Relaxed surfaces of LaS (Fm-3m)

Miller indices refer to the conventional cell with roughly a = 5.8 Å. A slab's termination, or an adsorbate's site, needn't be the most stable one. Unless it was free, the lattice is the bulk crystal's, which may come from another functional.

A (100) slab (5 La and 5 S atoms), relaxed in r2SCAN+rVV10:
10
Lattice="4.148 0 0 0 4.148 0 0 0 27.3723" pbc="T T F"
S 2.074 2.074 7.692
La 0 0 7.977
La 2.074 2.074 10.721
S 0 0 10.786
La 0 0 13.686
S 2.074 2.074 13.686
S 0 0 16.586
La 2.074 2.074 16.651
La 0 0 19.396
S 2.074 2.074 19.68

A (100) slab with S2 beyond the crystal's formula (8 La and 10 S atoms), relaxed in r2SCAN+rVV10:
18
Lattice="4.148 0 0 0 8.296 0 0 0 27.3723" pbc="T T F"
La 2.074 2.074 7.734
S 0 0.196 7.927
S 0 3.952 7.927
S 2.074 2.074 10.685
La 0 4.194 10.676
La 0 8.25 10.676
S 2.074 6.222 10.763
S 0 0.001 13.686
La 2.074 2.074 13.686
S 0 4.147 13.686
La 2.074 6.222 13.686
S 2.074 6.222 16.61
S 2.074 2.074 16.688
La 0 4.194 16.696
La 0 8.25 16.696
S 0 0.196 19.446
S 0 3.952 19.446
La 2.074 2.074 19.638

A (100) slab with La2 beyond the crystal's formula (6 La and 4 S atoms), relaxed in r2SCAN+rVV10:
10
Lattice="4.148 0 0 0 4.148 0 0 0 30.3054" pbc="T T F"
La 0 0 8.07
La 2.074 2.074 10.692
S 0 0 10.823
La 0 0 13.664
S 2.074 2.074 13.673
S 0 0 16.633
La 2.074 2.074 16.641
S 2.074 2.074 19.482
La 0 0 19.613
La 2.074 2.074 22.235
